Relaxed structures from a DFT study of an adlayer of atomic Ru on Ru(10-11)

They can include metastable forms and reference structures, such as a clean host or a free molecule. Learned potentials proposed many of the starting structures, and made any amorphous part.

A slab (Ru57), relaxed in rev-vdW-DF2 with the first 28 atoms held:
57
Lattice="9.7555 0 0 -4.8777 9.4871 0 0 0 22.5" pbc="T T F"
Ru 3.493 0 6
Ru 8.371 1.355 6
Ru 3.493 2.711 6
Ru -1.385 4.066 6
Ru 3.493 5.421 6
Ru -1.385 6.777 6
Ru 3.493 8.132 6
Ru 0.866 0 6.343
Ru 5.743 1.355 6.343
Ru 0.866 2.711 6.343
Ru 5.744 4.066 6.343
Ru 0.866 5.421 6.343
Ru 5.744 6.777 6.343
Ru 0.866 8.132 6.343
Ru 7.241 0 8.058
Ru 2.363 1.355 8.058
Ru 7.241 2.711 8.058
Ru 2.363 4.066 8.058
Ru -2.515 5.421 8.058
Ru 2.363 6.777 8.058
Ru -2.515 8.132 8.058
Ru 4.614 0 8.401
Ru -0.264 1.355 8.401
Ru 4.614 2.711 8.401
Ru -0.264 4.066 8.401
Ru 4.614 5.421 8.401
Ru -0.264 6.777 8.401
Ru 4.614 8.132 8.401
Ru 6.114 1.359 10.129
Ru 6.115 4.071 10.147
Ru 6.11 6.787 10.129
Ru 1.213 8.134 10.149
Ru 1.217 0.013 10.151
Ru 1.229 2.718 10.157
Ru 1.229 5.426 10.157
Ru 8.349 0.003 10.49
Ru 3.476 1.357 10.475
Ru 8.356 2.713 10.489
Ru 3.478 4.07 10.486
Ru -1.399 5.429 10.488
Ru 3.475 6.784 10.476
Ru -1.409 8.139 10.49
Ru 5.012 0.015 12.137
Ru 0.132 1.363 12.149
Ru 0.144 4.069 12.138
Ru 0.125 6.78 12.15
Ru 5.008 8.13 12.138
Ru 4.996 2.704 12.198
Ru 4.994 5.437 12.196
Ru 2.332 0.005 12.423
Ru 7.211 1.363 12.424
Ru 7.235 4.073 12.441
Ru -2.55 6.784 12.424
Ru 2.326 8.136 12.419
Ru 2.373 2.641 12.51
Ru 2.37 5.503 12.506
Ru 3.792 4.074 13.926

A slab (Ru57), relaxed in rev-vdW-DF2 with the first 28 atoms held:
57
Lattice="9.7555 0 0 -4.8777 9.4871 0 0 0 22.5" pbc="T T F"
Ru 3.493 0 6
Ru 8.371 1.355 6
Ru 3.493 2.711 6
Ru -1.385 4.066 6
Ru 3.493 5.421 6
Ru -1.385 6.777 6
Ru 3.493 8.132 6
Ru 0.866 0 6.343
Ru 5.743 1.355 6.343
Ru 0.866 2.711 6.343
Ru 5.744 4.066 6.343
Ru 0.866 5.421 6.343
Ru 5.744 6.777 6.343
Ru 0.866 8.132 6.343
Ru 7.241 0 8.058
Ru 2.363 1.355 8.058
Ru 7.241 2.711 8.058
Ru 2.363 4.066 8.058
Ru -2.515 5.421 8.058
Ru 2.363 6.777 8.058
Ru -2.515 8.132 8.058
Ru 4.614 0 8.401
Ru -0.264 1.355 8.401
Ru 4.614 2.711 8.401
Ru -0.264 4.066 8.401
Ru 4.614 5.421 8.401
Ru -0.264 6.777 8.401
Ru 4.614 8.132 8.401
Ru 6.1 1.37 10.149
Ru 1.237 2.707 10.148
Ru 6.099 6.776 10.149
Ru 1.223 0.012 10.156
Ru 6.105 4.071 10.151
Ru 1.237 5.441 10.15
Ru 1.222 8.133 10.154
Ru 8.347 0.005 10.493
Ru 3.489 1.331 10.452
Ru -1.379 2.715 10.489
Ru 3.479 4.069 10.462
Ru -1.379 5.423 10.488
Ru 3.488 6.807 10.452
Ru -1.41 8.134 10.492
Ru 5.019 0.013 12.14
Ru 4.967 2.705 12.14
Ru 4.972 5.436 12.141
Ru 5.022 8.131 12.143
Ru 0.124 1.346 12.16
Ru 0.117 4.073 12.167
Ru 0.122 6.8 12.161
Ru 2.35 0.014 12.429
Ru 7.214 1.379 12.424
Ru 7.208 4.069 12.417
Ru -2.543 6.765 12.424
Ru 2.347 8.131 12.426
Ru 2.361 2.645 12.536
Ru 2.358 5.505 12.54
Ru 1.52 4.07 14.216

A slab (Ru60), relaxed in rev-vdW-DF2 with the first 28 atoms held:
60
Lattice="9.7555 0 0 -4.8777 9.4871 0 0 0 22.5" pbc="T T F"
Ru 3.493 0 6
Ru 8.371 1.355 6
Ru 3.493 2.711 6
Ru -1.385 4.066 6
Ru 3.493 5.421 6
Ru -1.385 6.777 6
Ru 3.493 8.132 6
Ru 0.866 0 6.343
Ru 5.743 1.355 6.343
Ru 0.866 2.711 6.343
Ru 5.744 4.066 6.343
Ru 0.866 5.421 6.343
Ru 5.744 6.777 6.343
Ru 0.866 8.132 6.343
Ru 7.241 0 8.058
Ru 2.363 1.355 8.058
Ru 7.241 2.711 8.058
Ru 2.363 4.066 8.058
Ru -2.515 5.421 8.058
Ru 2.363 6.777 8.058
Ru -2.515 8.132 8.058
Ru 4.614 0 8.401
Ru -0.264 1.355 8.401
Ru 4.614 2.711 8.401
Ru -0.264 4.066 8.401
Ru 4.614 5.421 8.401
Ru -0.264 6.777 8.401
Ru 4.614 8.132 8.401
Ru 1.236 0.006 10.103
Ru 6.114 1.349 10.126
Ru 1.234 2.719 10.128
Ru 6.114 4.063 10.133
Ru 1.235 5.435 10.127
Ru 6.112 6.781 10.101
Ru 1.224 8.135 10.151
Ru 8.343 0.005 10.476
Ru 3.471 1.362 10.48
Ru 8.348 2.713 10.491
Ru 3.471 4.071 10.492
Ru -1.407 5.421 10.478
Ru 3.467 6.784 10.476
Ru -1.409 8.135 10.489
Ru 4.994 0.004 12.134
Ru 0.108 6.772 12.133
Ru 0.138 1.361 12.221
Ru 4.994 2.719 12.167
Ru 0.117 4.062 12.168
Ru 5.015 5.42 12.216
Ru 5.004 8.137 12.225
Ru -2.549 6.785 12.424
Ru -2.544 9.485 12.426
Ru 7.216 1.35 12.516
Ru 2.382 2.679 12.524
Ru 7.256 4.103 12.529
Ru 2.338 5.431 12.52
Ru 2.341 8.13 12.54
Ru 8.735 0.007 14.016
Ru -1.025 2.707 13.994
Ru 3.861 4.085 13.996
Ru 3.862 6.778 14.015

A slab (Ru60), relaxed in rev-vdW-DF2 with the first 28 atoms held:
60
Lattice="9.7555 0 0 -4.8777 9.4871 0 0 0 22.5" pbc="T T F"
Ru 3.493 0 6
Ru 8.371 1.355 6
Ru 3.493 2.711 6
Ru -1.385 4.066 6
Ru 3.493 5.421 6
Ru -1.385 6.777 6
Ru 3.493 8.132 6
Ru 0.866 0 6.343
Ru 5.743 1.355 6.343
Ru 0.866 2.711 6.343
Ru 5.744 4.066 6.343
Ru 0.866 5.421 6.343
Ru 5.744 6.777 6.343
Ru 0.866 8.132 6.343
Ru 7.241 0 8.058
Ru 2.363 1.355 8.058
Ru 7.241 2.711 8.058
Ru 2.363 4.066 8.058
Ru -2.515 5.421 8.058
Ru 2.363 6.777 8.058
Ru -2.515 8.132 8.058
Ru 4.614 0 8.401
Ru -0.264 1.355 8.401
Ru 4.614 2.711 8.401
Ru -0.264 4.066 8.401
Ru 4.614 5.421 8.401
Ru -0.264 6.777 8.401
Ru 4.614 8.132 8.401
Ru 1.241 0.008 10.111
Ru 6.113 1.366 10.118
Ru 1.223 2.724 10.12
Ru 6.109 4.062 10.129
Ru 1.243 5.428 10.103
Ru 6.105 6.767 10.124
Ru 1.235 8.135 10.143
Ru 8.35 0.007 10.468
Ru 3.478 1.369 10.474
Ru 8.344 2.719 10.489
Ru 3.472 4.074 10.492
Ru -1.4 5.42 10.473
Ru 3.469 6.772 10.486
Ru -1.406 8.129 10.483
Ru 5.011 2.71 12.127
Ru 4.974 0.002 12.171
Ru 0.131 1.325 12.212
Ru 0.123 4.096 12.193
Ru 4.997 5.406 12.197
Ru 0.111 6.772 12.176
Ru 5.033 8.161 12.213
Ru 2.324 2.723 12.42
Ru 2.38 0.076 12.513
Ru 7.215 1.311 12.511
Ru 7.225 4.105 12.5
Ru 2.344 5.399 12.497
Ru -2.516 6.707 12.51
Ru 2.354 8.151 12.54
Ru -1.119 8.121 13.93
Ru 8.758 0.007 14.012
Ru -1.037 2.717 13.969
Ru 3.873 6.781 13.981

A slab (Ru60), relaxed in rev-vdW-DF2 with the first 28 atoms held:
60
Lattice="9.7555 0 0 -4.8777 9.4871 0 0 0 22.5" pbc="T T F"
Ru 3.493 0 6
Ru 8.371 1.355 6
Ru 3.493 2.711 6
Ru -1.385 4.066 6
Ru 3.493 5.421 6
Ru -1.385 6.777 6
Ru 3.493 8.132 6
Ru 0.866 0 6.343
Ru 5.743 1.355 6.343
Ru 0.866 2.711 6.343
Ru 5.744 4.066 6.343
Ru 0.866 5.421 6.343
Ru 5.744 6.777 6.343
Ru 0.866 8.132 6.343
Ru 7.241 0 8.058
Ru 2.363 1.355 8.058
Ru 7.241 2.711 8.058
Ru 2.363 4.066 8.058
Ru -2.515 5.421 8.058
Ru 2.363 6.777 8.058
Ru -2.515 8.132 8.058
Ru 4.614 0 8.401
Ru -0.264 1.355 8.401
Ru 4.614 2.711 8.401
Ru -0.264 4.066 8.401
Ru 4.614 5.421 8.401
Ru -0.264 6.777 8.401
Ru 4.614 8.132 8.401
Ru 1.225 0.005 10.13
Ru 6.105 1.359 10.129
Ru 1.22 2.713 10.128
Ru 6.12 4.051 10.118
Ru 1.231 5.424 10.145
Ru 6.122 6.798 10.117
Ru 1.221 8.139 10.126
Ru 3.467 1.371 10.504
Ru 8.359 2.693 10.462
Ru 3.47 4.053 10.484
Ru -1.395 5.425 10.482
Ru 3.471 6.795 10.48
Ru -1.393 8.157 10.46
Ru 3.469 9.483 10.504
Ru 0.138 1.365 12.139
Ru 5.03 5.427 12.13
Ru 0.137 9.483 12.137
Ru 4.986 2.707 12.221
Ru 0.096 4.052 12.177
Ru 0.1 6.796 12.177
Ru 4.984 8.139 12.218
Ru 7.193 1.369 12.415
Ru -2.56 9.478 12.414
Ru 2.336 2.686 12.496
Ru 7.25 3.995 12.521
Ru 2.36 5.423 12.54
Ru -2.506 6.856 12.521
Ru 2.334 8.162 12.494
Ru 3.913 4.118 14.026
Ru -1.104 5.43 13.994
Ru 3.909 6.729 14.028
Ru 6.136 5.424 14.37

A slab (Ru60), relaxed in rev-vdW-DF2 with the first 28 atoms held:
60
Lattice="9.7555 0 0 -4.8777 9.4871 0 0 0 22.5" pbc="T T F"
Ru 3.493 0 6
Ru 8.371 1.355 6
Ru 3.493 2.711 6
Ru -1.385 4.066 6
Ru 3.493 5.421 6
Ru -1.385 6.777 6
Ru 3.493 8.132 6
Ru 0.866 0 6.343
Ru 5.743 1.355 6.343
Ru 0.866 2.711 6.343
Ru 5.744 4.066 6.343
Ru 0.866 5.421 6.343
Ru 5.744 6.777 6.343
Ru 0.866 8.132 6.343
Ru 7.241 0 8.058
Ru 2.363 1.355 8.058
Ru 7.241 2.711 8.058
Ru 2.363 4.066 8.058
Ru -2.515 5.421 8.058
Ru 2.363 6.777 8.058
Ru -2.515 8.132 8.058
Ru 4.614 0 8.401
Ru -0.264 1.355 8.401
Ru 4.614 2.711 8.401
Ru -0.264 4.066 8.401
Ru 4.614 5.421 8.401
Ru -0.264 6.777 8.401
Ru 4.614 8.132 8.401
Ru 6.116 1.347 10.114
Ru 1.238 2.725 10.113
Ru 6.109 4.085 10.121
Ru 1.225 5.437 10.13
Ru 6.115 6.78 10.104
Ru 1.226 8.125 10.129
Ru -3.647 9.477 10.123
Ru 3.469 1.348 10.472
Ru 8.348 2.724 10.472
Ru 3.47 4.088 10.479
Ru -1.405 5.429 10.492
Ru 3.477 6.783 10.5
Ru -1.406 8.133 10.494
Ru 3.467 9.475 10.48
Ru 0.15 6.775 12.146
Ru 4.99 0.008 12.18
Ru 0.124 1.362 12.175
Ru 5 2.707 12.169
Ru 0.111 4.064 12.181
Ru 5.007 5.422 12.202
Ru 5.008 8.139 12.201
Ru -2.572 6.777 12.418
Ru 7.23 1.356 12.509
Ru 2.352 2.71 12.51
Ru 7.243 4.092 12.525
Ru 2.343 5.428 12.508
Ru 2.34 8.127 12.507
Ru -2.509 9.462 12.52
Ru 8.765 0.013 13.982
Ru 3.881 1.384 13.985
Ru -1.007 2.696 13.984
Ru 3.885 4.06 13.98

A slab (Ru63), relaxed in rev-vdW-DF2 with the first 28 atoms held:
63
Lattice="9.7555 0 0 -4.8777 9.4871 0 0 0 22.5" pbc="T T F"
Ru 3.493 0 6
Ru 8.371 1.355 6
Ru 3.493 2.711 6
Ru -1.385 4.066 6
Ru 3.493 5.421 6
Ru -1.385 6.777 6
Ru 3.493 8.132 6
Ru 0.866 0 6.343
Ru 5.743 1.355 6.343
Ru 0.866 2.711 6.343
Ru 5.744 4.066 6.343
Ru 0.866 5.421 6.343
Ru 5.744 6.777 6.343
Ru 0.866 8.132 6.343
Ru 7.241 0 8.058
Ru 2.363 1.355 8.058
Ru 7.241 2.711 8.058
Ru 2.363 4.066 8.058
Ru -2.515 5.421 8.058
Ru 2.363 6.777 8.058
Ru -2.515 8.132 8.058
Ru 4.614 0 8.401
Ru -0.264 1.355 8.401
Ru 4.614 2.711 8.401
Ru -0.264 4.066 8.401
Ru 4.614 5.421 8.401
Ru -0.264 6.777 8.401
Ru 4.614 8.132 8.401
Ru 1.242 0.003 10.104
Ru 6.119 1.358 10.104
Ru 1.241 2.713 10.104
Ru 6.119 4.069 10.104
Ru 1.241 5.424 10.104
Ru 6.119 6.779 10.104
Ru 1.242 8.135 10.104
Ru 8.348 0.002 10.48
Ru 3.47 1.357 10.48
Ru 8.348 2.713 10.481
Ru 3.47 4.068 10.481
Ru -1.408 5.423 10.481
Ru 3.47 6.778 10.48
Ru -1.408 8.134 10.48
Ru 4.991 0.005 12.201
Ru 0.113 1.359 12.201
Ru 4.99 2.713 12.201
Ru 0.113 4.069 12.201
Ru 4.99 5.426 12.201
Ru 0.113 6.779 12.2
Ru 4.991 8.134 12.202
Ru 7.224 1.355 12.543
Ru 2.347 2.71 12.544
Ru 7.224 4.065 12.544
Ru 2.347 5.42 12.544
Ru -2.531 6.776 12.544
Ru 2.346 8.131 12.543
Ru -2.532 9.486 12.544
Ru 8.756 0.002 14.024
Ru 3.88 1.357 14.025
Ru -0.998 2.712 14.024
Ru 3.882 4.069 14.024
Ru -0.997 5.425 14.024
Ru 3.879 6.78 14.025
Ru -0.997 8.135 14.024

A slab (Ru63), relaxed in rev-vdW-DF2 with the first 28 atoms held:
63
Lattice="9.7555 0 0 -4.8777 9.4871 0 0 0 22.5" pbc="T T F"
Ru 3.493 0 6
Ru 8.371 1.355 6
Ru 3.493 2.711 6
Ru -1.385 4.066 6
Ru 3.493 5.421 6
Ru -1.385 6.777 6
Ru 3.493 8.132 6
Ru 0.866 0 6.343
Ru 5.743 1.355 6.343
Ru 0.866 2.711 6.343
Ru 5.744 4.066 6.343
Ru 0.866 5.421 6.343
Ru 5.744 6.777 6.343
Ru 0.866 8.132 6.343
Ru 7.241 0 8.058
Ru 2.363 1.355 8.058
Ru 7.241 2.711 8.058
Ru 2.363 4.066 8.058
Ru -2.515 5.421 8.058
Ru 2.363 6.777 8.058
Ru -2.515 8.132 8.058
Ru 4.614 0 8.401
Ru -0.264 1.355 8.401
Ru 4.614 2.711 8.401
Ru -0.264 4.066 8.401
Ru 4.614 5.421 8.401
Ru -0.264 6.777 8.401
Ru 4.614 8.132 8.401
Ru 6.115 1.357 10.106
Ru 1.224 2.702 10.13
Ru 6.118 4.081 10.111
Ru 1.231 5.428 10.115
Ru 6.117 6.79 10.144
Ru 1.233 8.138 10.102
Ru -3.65 9.479 10.121
Ru 8.354 -0.001 10.477
Ru 3.465 1.351 10.49
Ru 8.36 2.701 10.466
Ru 3.471 4.072 10.474
Ru -1.388 5.444 10.455
Ru 3.475 6.775 10.497
Ru -1.396 8.15 10.495
Ru 4.994 8.14 12.139
Ru 0.094 1.353 12.191
Ru 4.973 2.715 12.165
Ru 0.12 4.077 12.174
Ru 4.998 5.446 12.184
Ru 0.111 6.78 12.247
Ru 5.005 0.017 12.256
Ru 2.327 8.135 12.422
Ru 2.338 0.01 12.534
Ru 7.241 1.326 12.489
Ru 2.323 2.68 12.539
Ru 7.262 4.092 12.473
Ru 2.335 5.457 12.515
Ru -2.529 6.766 12.543
Ru 3.915 1.415 14.095
Ru -1.069 2.728 14.073
Ru 3.832 4.109 14.064
Ru -1.048 5.397 14.094
Ru -1.043 8.155 14.055
Ru 6.154 2.739 14.407
Ru 6.144 5.238 14.452

A slab (Ru63), relaxed in rev-vdW-DF2 with the first 28 atoms held:
63
Lattice="9.7555 0 0 -4.8777 9.4871 0 0 0 22.5" pbc="T T F"
Ru 3.493 0 6
Ru 8.371 1.355 6
Ru 3.493 2.711 6
Ru -1.385 4.066 6
Ru 3.493 5.421 6
Ru -1.385 6.777 6
Ru 3.493 8.132 6
Ru 0.866 0 6.343
Ru 5.743 1.355 6.343
Ru 0.866 2.711 6.343
Ru 5.744 4.066 6.343
Ru 0.866 5.421 6.343
Ru 5.744 6.777 6.343
Ru 0.866 8.132 6.343
Ru 7.241 0 8.058
Ru 2.363 1.355 8.058
Ru 7.241 2.711 8.058
Ru 2.363 4.066 8.058
Ru -2.515 5.421 8.058
Ru 2.363 6.777 8.058
Ru -2.515 8.132 8.058
Ru 4.614 0 8.401
Ru -0.264 1.355 8.401
Ru 4.614 2.711 8.401
Ru -0.264 4.066 8.401
Ru 4.614 5.421 8.401
Ru -0.264 6.777 8.401
Ru 4.614 8.132 8.401
Ru 1.225 0.015 10.141
Ru 6.122 1.365 10.106
Ru 1.235 2.713 10.1
Ru 6.114 4.064 10.105
Ru 1.237 5.41 10.127
Ru 6.106 6.784 10.106
Ru 1.246 8.132 10.097
Ru 8.355 0.009 10.487
Ru 3.467 1.364 10.487
Ru -1.389 2.723 10.47
Ru 3.468 4.061 10.493
Ru -1.414 5.423 10.492
Ru 3.48 6.762 10.464
Ru -1.415 8.138 10.47
Ru 4.998 0.003 12.131
Ru 0.106 1.365 12.187
Ru 5.007 2.729 12.227
Ru 0.114 4.064 12.176
Ru 5.003 5.422 12.221
Ru 0.103 6.773 12.188
Ru 4.979 8.126 12.197
Ru 7.229 1.402 12.52
Ru 2.333 2.712 12.524
Ru 7.247 4.027 12.508
Ru 2.358 5.439 12.543
Ru -2.539 6.791 12.518
Ru 2.349 8.102 12.506
Ru -2.512 9.479 12.577
Ru 3.853 4.049 14.03
Ru -1.041 5.462 13.996
Ru 3.848 6.79 14.043
Ru 3.932 1.362 14.084
Ru -0.93 8.111 14.079
Ru 3.774 9.477 14.064
Ru 6.1 0.001 14.39

A slab (Ru65), relaxed in rev-vdW-DF2 with the first 28 atoms held:
65
Lattice="9.7555 0 0 -4.8777 9.4871 0 0 0 22.5" pbc="T T F"
Ru 3.493 0 6
Ru 8.371 1.355 6
Ru 3.493 2.711 6
Ru -1.385 4.066 6
Ru 3.493 5.421 6
Ru -1.385 6.777 6
Ru 3.493 8.132 6
Ru 0.866 0 6.343
Ru 5.743 1.355 6.343
Ru 0.866 2.711 6.343
Ru 5.744 4.066 6.343
Ru 0.866 5.421 6.343
Ru 5.744 6.777 6.343
Ru 0.866 8.132 6.343
Ru 7.241 0 8.058
Ru 2.363 1.355 8.058
Ru 7.241 2.711 8.058
Ru 2.363 4.066 8.058
Ru -2.515 5.421 8.058
Ru 2.363 6.777 8.058
Ru -2.515 8.132 8.058
Ru 4.614 0 8.401
Ru -0.264 1.355 8.401
Ru 4.614 2.711 8.401
Ru -0.264 4.066 8.401
Ru 4.614 5.421 8.401
Ru -0.264 6.777 8.401
Ru 4.614 8.132 8.401
Ru 1.227 0.015 10.131
Ru 6.124 1.36 10.113
Ru 1.213 2.72 10.122
Ru 6.124 4.071 10.113
Ru 1.217 5.418 10.121
Ru 6.121 6.781 10.111
Ru 1.228 8.12 10.129
Ru 3.481 1.375 10.464
Ru -1.392 2.709 10.467
Ru 3.471 4.07 10.494
Ru -1.392 5.431 10.467
Ru 3.482 6.766 10.464
Ru -1.397 8.146 10.473
Ru 3.481 9.48 10.472
Ru 0.118 4.07 12.14
Ru 5.002 0.008 12.179
Ru 0.102 1.366 12.19
Ru 5.008 2.717 12.179
Ru 5.007 5.425 12.175
Ru 0.095 6.775 12.191
Ru 4.998 8.135 12.177
Ru 2.353 0.004 12.529
Ru 7.244 1.388 12.535
Ru 2.33 2.704 12.51
Ru 7.226 4.071 12.524
Ru 2.328 5.436 12.508
Ru -2.516 6.753 12.534
Ru 2.351 8.131 12.526
Ru 3.893 1.377 14.132
Ru 3.919 4.073 14.126
Ru 3.895 6.761 14.136
Ru -1.046 8.213 14.132
Ru 3.824 9.409 14.131
Ru 6.118 0.033 14.449
Ru 6.098 2.716 14.424
Ru 6.094 5.427 14.422
Ru -3.634 8.109 14.451

A slab (Ru65), relaxed in rev-vdW-DF2 with the first 28 atoms held:
65
Lattice="9.7555 0 0 -4.8777 9.4871 0 0 0 22.5" pbc="T T F"
Ru 3.493 0 6
Ru 8.371 1.355 6
Ru 3.493 2.711 6
Ru -1.385 4.066 6
Ru 3.493 5.421 6
Ru -1.385 6.777 6
Ru 3.493 8.132 6
Ru 0.866 0 6.343
Ru 5.743 1.355 6.343
Ru 0.866 2.711 6.343
Ru 5.744 4.066 6.343
Ru 0.866 5.421 6.343
Ru 5.744 6.777 6.343
Ru 0.866 8.132 6.343
Ru 7.241 0 8.058
Ru 2.363 1.355 8.058
Ru 7.241 2.711 8.058
Ru 2.363 4.066 8.058
Ru -2.515 5.421 8.058
Ru 2.363 6.777 8.058
Ru -2.515 8.132 8.058
Ru 4.614 0 8.401
Ru -0.264 1.355 8.401
Ru 4.614 2.711 8.401
Ru -0.264 4.066 8.401
Ru 4.614 5.421 8.401
Ru -0.264 6.777 8.401
Ru 4.614 8.132 8.401
Ru 1.219 0.013 10.136
Ru 6.125 1.362 10.109
Ru 1.223 2.713 10.099
Ru 6.124 4.067 10.109
Ru 1.221 5.413 10.134
Ru 6.114 6.785 10.108
Ru 1.235 8.129 10.107
Ru 3.469 1.363 10.483
Ru -1.382 2.714 10.469
Ru 3.471 4.066 10.485
Ru -1.393 5.438 10.479
Ru 3.467 6.769 10.468
Ru -1.407 8.147 10.471
Ru 3.486 9.479 10.478
Ru 4.992 0.004 12.165
Ru 0.108 1.353 12.191
Ru 5.004 2.714 12.172
Ru 0.104 4.077 12.191
Ru 4.991 5.427 12.162
Ru 0.105 6.79 12.214
Ru 4.984 8.13 12.209
Ru 7.244 1.384 12.525
Ru 2.319 2.712 12.508
Ru 7.243 4.043 12.525
Ru -2.523 6.773 12.507
Ru 2.359 8.138 12.503
Ru 2.349 5.44 12.553
Ru -2.526 9.472 12.557
Ru 3.894 1.399 14.12
Ru 3.892 4.032 14.12
Ru -1.071 5.476 14.106
Ru 3.91 6.764 14.115
Ru -0.98 8.153 14.111
Ru 3.794 9.432 14.107
Ru 6.113 0.026 14.423
Ru 6.105 2.716 14.426
Ru 6.119 5.397 14.424

A slab (Ru65), relaxed in rev-vdW-DF2 with the first 28 atoms held:
65
Lattice="9.7555 0 0 -4.8777 9.4871 0 0 0 22.5" pbc="T T F"
Ru 3.493 0 6
Ru 8.371 1.355 6
Ru 3.493 2.711 6
Ru -1.385 4.066 6
Ru 3.493 5.421 6
Ru -1.385 6.777 6
Ru 3.493 8.132 6
Ru 0.866 0 6.343
Ru 5.743 1.355 6.343
Ru 0.866 2.711 6.343
Ru 5.744 4.066 6.343
Ru 0.866 5.421 6.343
Ru 5.744 6.777 6.343
Ru 0.866 8.132 6.343
Ru 7.241 0 8.058
Ru 2.363 1.355 8.058
Ru 7.241 2.711 8.058
Ru 2.363 4.066 8.058
Ru -2.515 5.421 8.058
Ru 2.363 6.777 8.058
Ru -2.515 8.132 8.058
Ru 4.614 0 8.401
Ru -0.264 1.355 8.401
Ru 4.614 2.711 8.401
Ru -0.264 4.066 8.401
Ru 4.614 5.421 8.401
Ru -0.264 6.777 8.401
Ru 4.614 8.132 8.401
Ru 6.123 1.358 10.105
Ru 1.237 2.717 10.105
Ru 6.102 4.077 10.133
Ru 1.231 5.429 10.113
Ru 6.112 6.779 10.105
Ru 1.229 8.133 10.113
Ru -3.652 9.473 10.135
Ru 3.478 1.352 10.46
Ru -1.393 2.734 10.453
Ru 3.473 4.09 10.48
Ru -1.402 5.44 10.496
Ru 3.485 6.775 10.489
Ru -1.406 8.113 10.477
Ru 3.48 9.469 10.473
Ru 0.106 1.367 12.146
Ru 4.974 2.717 12.171
Ru 0.103 4.099 12.226
Ru 4.979 5.424 12.2
Ru 4.964 8.115 12.207
Ru 0.096 9.484 12.161
Ru 0.121 6.777 12.26
Ru 7.247 1.378 12.509
Ru 2.331 2.712 12.507
Ru 7.229 4.053 12.525
Ru 2.362 5.461 12.508
Ru -2.546 6.785 12.515
Ru 2.333 8.109 12.511
Ru -2.537 9.475 12.55
Ru 8.74 0.028 14.103
Ru -1.012 2.721 14.143
Ru 3.841 3.977 14.086
Ru -1.062 5.43 14.055
Ru -0.973 8.172 14.124
Ru 3.772 1.377 14.167
Ru 6.097 0.063 14.415
Ru 1.159 1.388 14.429
Ru 6.107 2.633 14.442

A slab (Ru65), relaxed in rev-vdW-DF2 with the first 28 atoms held:
65
Lattice="9.7555 0 0 -4.8777 9.4871 0 0 0 22.5" pbc="T T F"
Ru 3.493 0 6
Ru 8.371 1.355 6
Ru 3.493 2.711 6
Ru -1.385 4.066 6
Ru 3.493 5.421 6
Ru -1.385 6.777 6
Ru 3.493 8.132 6
Ru 0.866 0 6.343
Ru 5.743 1.355 6.343
Ru 0.866 2.711 6.343
Ru 5.744 4.066 6.343
Ru 0.866 5.421 6.343
Ru 5.744 6.777 6.343
Ru 0.866 8.132 6.343
Ru 7.241 0 8.058
Ru 2.363 1.355 8.058
Ru 7.241 2.711 8.058
Ru 2.363 4.066 8.058
Ru -2.515 5.421 8.058
Ru 2.363 6.777 8.058
Ru -2.515 8.132 8.058
Ru 4.614 0 8.401
Ru -0.264 1.355 8.401
Ru 4.614 2.711 8.401
Ru -0.264 4.066 8.401
Ru 4.614 5.421 8.401
Ru -0.264 6.777 8.401
Ru 4.614 8.132 8.401
Ru 1.229 0 10.105
Ru 6.124 1.358 10.107
Ru 1.225 2.713 10.11
Ru 6.126 4.069 10.101
Ru 1.228 5.423 10.107
Ru 6.124 6.78 10.109
Ru 1.232 8.136 10.104
Ru 3.465 1.352 10.489
Ru 8.364 2.702 10.469
Ru 3.473 4.068 10.476
Ru -1.39 5.436 10.467
Ru 3.466 6.785 10.486
Ru -1.399 8.149 10.485
Ru 3.477 9.477 10.485
Ru 4.989 0.005 12.232
Ru 0.107 1.348 12.227
Ru 4.981 2.712 12.164
Ru 0.112 4.071 12.2
Ru 4.982 5.426 12.164
Ru 0.105 6.791 12.227
Ru 4.988 8.14 12.226
Ru 7.23 1.362 12.518
Ru 2.33 2.697 12.545
Ru 7.245 4.066 12.498
Ru 2.329 5.439 12.542
Ru -2.524 6.771 12.518
Ru 2.349 8.133 12.53
Ru -2.529 9.486 12.531
Ru 3.911 1.403 14.096
Ru -1.061 2.71 14.106
Ru 3.846 4.074 14.116
Ru -1.067 5.424 14.111
Ru 3.915 6.738 14.096
Ru -1.049 8.146 14.052
Ru 3.82 9.479 14.055
Ru 6.115 2.778 14.438
Ru 6.115 5.362 14.438

A slab (Ru67), relaxed in rev-vdW-DF2 with the first 28 atoms held:
67
Lattice="9.7555 0 0 -4.8777 9.4871 0 0 0 22.5" pbc="T T F"
Ru 3.493 0 6
Ru 8.371 1.355 6
Ru 3.493 2.711 6
Ru -1.385 4.066 6
Ru 3.493 5.421 6
Ru -1.385 6.777 6
Ru 3.493 8.132 6
Ru 0.866 0 6.343
Ru 5.743 1.355 6.343
Ru 0.866 2.711 6.343
Ru 5.744 4.066 6.343
Ru 0.866 5.421 6.343
Ru 5.744 6.777 6.343
Ru 0.866 8.132 6.343
Ru 7.241 0 8.058
Ru 2.363 1.355 8.058
Ru 7.241 2.711 8.058
Ru 2.363 4.066 8.058
Ru -2.515 5.421 8.058
Ru 2.363 6.777 8.058
Ru -2.515 8.132 8.058
Ru 4.614 0 8.401
Ru -0.264 1.355 8.401
Ru 4.614 2.711 8.401
Ru -0.264 4.066 8.401
Ru 4.614 5.421 8.401
Ru -0.264 6.777 8.401
Ru 4.614 8.132 8.401
Ru 1.238 0.002 10.117
Ru 6.093 1.347 10.127
Ru 1.241 2.711 10.114
Ru 6.12 4.071 10.113
Ru 1.213 5.435 10.13
Ru 6.116 6.782 10.12
Ru 1.223 8.136 10.099
Ru 3.485 1.354 10.46
Ru 8.361 2.702 10.46
Ru 3.484 4.081 10.459
Ru -1.394 5.432 10.46
Ru 3.472 6.795 10.478
Ru -1.386 8.134 10.48
Ru 3.475 9.477 10.476
Ru 4.965 0 12.206
Ru 0.094 1.353 12.184
Ru 4.99 2.712 12.177
Ru 0.115 4.078 12.176
Ru 4.974 5.432 12.186
Ru 0.095 6.786 12.209
Ru 4.992 8.138 12.198
Ru 7.217 1.359 12.52
Ru 2.359 2.708 12.526
Ru 7.239 4.073 12.524
Ru 2.342 5.424 12.523
Ru -2.533 6.8 12.541
Ru 2.32 8.135 12.504
Ru -2.539 9.475 12.537
Ru 3.874 1.413 14.147
Ru 8.776 0.005 14.171
Ru -1.05 2.685 14.172
Ru 3.829 4.101 14.175
Ru -1.019 5.358 14.15
Ru 3.902 6.781 14.167
Ru 1.219 1.375 14.441
Ru 6.093 5.408 14.443
Ru -3.667 8.138 14.447
Ru 6.09 2.739 14.465
Ru 1.214 4.041 14.466
